Relaxed surfaces of AgIn5Te4Se4 (P-42m)

Miller indices refer to the conventional cell with roughly a = 6.2 Å, c = 12.5 Å. A slab's termination, or an adsorbate's site, needn't be the most stable one. Unless it was free, the lattice is the bulk crystal's, which may come from another functional.

A (001) slab (4 Ag, 20 In, 16 Se and 16 Te atoms), relaxed in r2SCAN+rVV10 with the first 30 atoms held:
56
Lattice="6.0764 0 0 0 12.1529 0 0 0 38.3912" pbc="T T F"
In 3.038 3.038 13.198
In 3.038 9.115 13.198
Se 4.668 1.408 14.425
Se 1.408 4.668 14.425
Se 4.668 7.485 14.425
Se 1.408 10.745 14.425
In 3.038 0 16.034
In 0 3.038 16.034
In 3.038 6.076 16.034
In 0 9.115 16.034
Te 1.662 1.662 17.737
Te 4.415 4.415 17.737
Te 1.662 7.738 17.737
Te 4.415 10.491 17.737
Ag 0 0 19.196
Ag 0 6.076 19.196
Te 4.415 1.662 20.655
Te 1.662 4.415 20.655
Te 4.415 7.738 20.655
Te 1.662 10.491 20.655
In 3.038 0 22.357
In 0 3.038 22.357
In 3.038 6.076 22.357
In 0 9.115 22.357
Se 1.408 1.408 23.966
Se 4.668 4.668 23.966
Se 1.408 7.485 23.966
Se 4.668 10.745 23.966
In 3.038 3.038 25.193
In 3.038 9.115 25.193
Ag 0 0 8.508
Te 1.478 4.595 8.619
Te 4.599 7.557 8.619
Te 4.239 1.833 8.683
Te 1.838 10.319 8.683
In 3.038 6.076 10.301
In 3.038 0 10.392
In 0.009 3.128 10.355
In 6.067 9.025 10.355
Se 1.379 1.42 11.959
Se 4.635 4.682 11.986
Se 1.441 7.47 11.986
Se 4.698 10.733 11.959
Se 4.635 1.394 26.405
Se 1.379 4.657 26.432
Se 4.698 7.496 26.432
Se 1.441 10.759 26.405
In 0.009 2.949 28.036
In 3.038 6.076 27.999
In 6.067 9.204 28.036
In 3.038 0 28.09
Te 4.239 4.243 29.709
Te 1.838 7.91 29.709
Te 1.478 1.481 29.772
Te 4.599 10.672 29.772
Ag 0 6.076 29.883
